Relaxed structures from a DFT study of the aqueous equilibrium [Co(HSO4)(H2O)5]⁺ ⇌ [Co(SO4)(H2O)5] + H⁺; ligand, in any protonation state: sulfate

They can include metastable forms and fragments. Learned potentials proposed many of the starting structures.

A dissolved species (1 Co, 11 H, 9 O and 1 S atoms, charge +1, quartet), relaxed in B3LYP-D4 in a continuum of water:
22
pbc="F F F"
Co 0.499 0.125 0.235
O -1.294 1.161 -0.189
S -2.363 0.723 -1.12
O -3.005 -0.571 -0.442
O -3.454 1.66 -1.206
O -1.803 0.3 -2.401
O -0.642 -1.737 0.213
O 0.071 0.277 2.293
O 0.849 -0.171 -1.833
O 1.525 1.965 0.237
O 2.286 -0.905 0.674
H 0.689 0.805 2.824
H 1.323 2.569 0.97
H -0.021 -0.123 -2.291
H -0.663 -2.188 1.075
H 3.026 -0.357 0.983
H -0.321 -2.399 -0.423
H 1.237 -1.027 -2.075
H -0.814 0.616 2.504
H 2.494 1.919 0.193
H 2.649 -1.454 -0.04
H -2.269 -1.188 -0.18

A dissolved species (1 Co, 11 H, 9 O and 1 S atoms, charge +1, quartet), relaxed in B3LYP-D4 in a continuum of water:
22
pbc="F F F"
Co -0.1 0.455 -0.348
O -1.426 -0.83 0.669
S -1.119 -2.191 1.174
O -0.076 -1.971 2.361
O -2.25 -2.826 1.804
O -0.445 -2.989 0.154
O -0.715 1.981 0.986
O 1.225 1.783 -1.301
O -1.661 0.986 -1.658
O 1.465 -0.161 1.048
O 0.539 -1.12 -1.614
H -1.403 1.406 -2.495
H 2.266 -0.522 0.63
H -0.187 2.796 0.965
H 1.486 -1.136 -1.823
H 1.933 1.379 -1.829
H -2.353 1.554 -1.281
H 0.82 2.454 -1.875
H 0.344 -1.966 -1.153
H 1.771 0.561 1.624
H -0.76 1.724 1.922
H 0.645 -1.364 2.04

A dissolved species (1 Co, 9 H, 8 O and 1 S atoms, charge +1, quartet), relaxed in B3LYP-D4 in a continuum of water:
19
pbc="F F F"
Co -0.076 -0.257 -0.357
O -1.257 -0.246 1.542
S -1.445 1.22 1.499
O -0.329 1.852 2.438
O -2.684 1.718 2.022
O -1.105 1.631 0.117
O 0.845 -2.095 -0.117
O -1.696 -1.183 -1.293
O 1.545 0.706 0.74
O 0.785 0.264 -2.165
H 2.216 0.089 1.081
H 1.015 -0.451 -2.782
H -2.552 -0.726 -1.27
H 0.377 -2.77 0.402
H 1.559 0.85 -2.131
H -1.56 -1.439 -2.22
H 1.768 -2.111 0.186
H 2.038 1.366 0.223
H 0.557 1.581 2.084

A dissolved species (1 Co, 11 H, 9 O and 1 S atoms, charge +1, quartet), relaxed in B3LYP-D4 in a continuum of water:
22
pbc="F F F"
Co -0.138 0.603 -0.233
O 1.466 -0.66 0.405
S 1.474 -2.124 0.538
O 0.789 -2.796 -0.556
O 2.77 -2.664 0.868
O 0.53 -2.305 1.845
O 0.567 1.966 1.225
O 1.151 1.506 -1.642
O -1.413 -0.327 1.181
O -0.797 -0.805 -1.67
O -1.672 1.901 -0.905
H -0.328 -1.654 -1.514
H 0.369 -3.248 2.041
H 0.102 2.818 1.27
H 0.582 1.627 2.135
H 1.91 1.99 -1.277
H 0.722 2.12 -2.261
H -2.234 -0.69 0.812
H -0.982 -1.07 1.648
H -0.628 -0.567 -2.595
H -2.58 1.58 -0.781
H -1.661 2.798 -0.534

A dissolved species (1 Co, 11 H, 9 O and 1 S atoms, charge +1, quartet), relaxed in B3LYP-D4 in a continuum of water:
22
pbc="F F F"
Co -0.222 -0.012 0.629
O 1.626 0.149 -0.45
S 1.937 -0.127 -1.859
O 3.329 0.059 -2.189
O 1.356 -1.376 -2.335
O 1.105 1.061 -2.584
O 0.394 1.584 1.865
O -2.101 -0.14 1.578
O -1.018 1.415 -0.734
O 0.679 -1.327 2.014
O -0.723 -1.713 -0.549
H 0.809 -2.234 1.694
H 0.409 2.457 1.44
H -1.621 -1.693 -0.918
H -2.246 -0.916 2.143
H -1.949 1.28 -0.973
H -0.117 -1.785 -1.32
H -2.373 0.626 2.11
H -0.524 1.442 -1.577
H 0.236 -1.414 2.874
H -0.098 1.705 2.694
H 1.111 0.96 -3.556

A dissolved species (1 Co, 11 H, 9 O and 1 S atoms, charge +1, quartet), relaxed in B3LYP-D4 in a continuum of water:
22
pbc="F F F"
Co 0.585 0.315 -0.183
O -0.242 -1.648 0.091
S -1.655 -2.026 0.226
O -2.003 -1.354 1.66
O -1.862 -3.448 0.356
O -2.512 -1.37 -0.752
O 2.109 -0.306 1.141
O -0.452 1.061 1.513
O 1.562 -0.493 -1.876
O -1.02 0.871 -1.451
O 1.483 2.205 -0.469
H -2.951 -1.45 1.879
H -1.731 0.196 -1.382
H 2.77 0.367 1.37
H 2.615 -1.091 0.875
H -0.974 1.864 1.355
H -1.086 0.399 1.853
H 2.28 0.047 -2.244
H 1.94 -1.38 -1.755
H -1.436 1.719 -1.228
H 1.177 2.695 -1.25
H 1.401 2.825 0.274

A dissolved species (1 Co, 11 H, 9 O and 1 S atoms, charge +1, quartet), relaxed in B3LYP-D4 in a continuum of water:
22
pbc="F F F"
Co -0.1 0.448 -0.341
O -1.426 -0.843 0.673
S -1.117 -2.201 1.183
O -0.075 -1.974 2.37
O -2.246 -2.836 1.814
O -0.439 -3.001 0.167
O -0.716 1.971 0.989
O 1.223 1.769 -1.313
O -1.66 0.992 -1.648
O 1.463 -0.161 1.057
O 0.532 -1.131 -1.605
H -1.399 1.428 -2.475
H 2.263 -0.525 0.641
H -0.35 2.856 0.83
H 1.478 -1.148 -1.821
H 1.934 1.361 -1.835
H -2.351 1.554 -1.26
H 0.812 2.426 -1.899
H 0.34 -1.977 -1.142
H 1.771 0.563 1.63
H -0.578 1.794 1.934
H 0.644 -1.365 2.049

A dissolved species with 12 outer waters (1 Co, 35 H, 21 O and 1 S atoms, charge +1, quartet), relaxed in B3LYP-D4 in a continuum of water:
58
pbc="F F F"
Co -0.523 0.692 0.086
O -1.753 -0.433 1.424
S -2.167 -1.846 1.545
O -1.226 -2.493 2.624
O -3.506 -1.985 2.071
O -1.936 -2.572 0.286
O -0.62 2.221 1.563
O 0.734 1.833 -1.276
O -2.229 1.505 -0.836
O 1.318 -0.061 0.877
O -0.595 -0.873 -1.362
H -2.014 1.918 -1.701
H 1.964 -0.1 0.128
H 0.085 2.882 1.371
H 0.254 -1.31 -1.633
H 1.488 1.267 -1.559
H -2.684 2.185 -0.283
H 0.222 2.072 -2.086
H -1.117 -1.588 -0.931
H 1.744 0.534 1.55
H -0.433 1.909 2.495
H -0.204 -2.542 2.301
O -3.147 3.198 1.096
H -2.242 2.998 1.43
H -3.148 4.151 0.915
O 0.119 1.52 4.023
H 1.055 1.467 3.743
H -0.133 0.618 4.337
O 0.383 -2.427 -4.714
H -0.248 -1.682 -4.577
H 0.953 -2.148 -5.447
O 1.54 -2.322 -2.235
H 1.185 -2.458 -3.148
H 1.239 -3.077 -1.683
O -1.093 2.244 -3.245
H -1.224 2.937 -3.909
H -1.218 1.377 -3.703
O -0.757 -0.919 4.958
H -0.946 -1.516 4.206
H -0.113 -1.398 5.501
O 1.136 -2.589 1.857
H 1.294 -1.678 1.498
H 1.092 -3.179 1.068
O -1.367 -0.391 -3.953
H -2.29 -0.634 -4.126
H -1.218 -0.585 -2.995
O 2.494 1.717 2.542
H 2.355 2.49 1.948
H 3.452 1.639 2.668
O 0.446 -4.052 -0.369
H 0.4 -5.02 -0.37
H -0.468 -3.739 -0.212
O 2.736 -0.043 -1.435
H 3.698 0.008 -1.535
H 2.451 -0.916 -1.799
O 1.603 3.572 0.69
H 1.755 4.506 0.483
H 1.421 3.116 -0.164
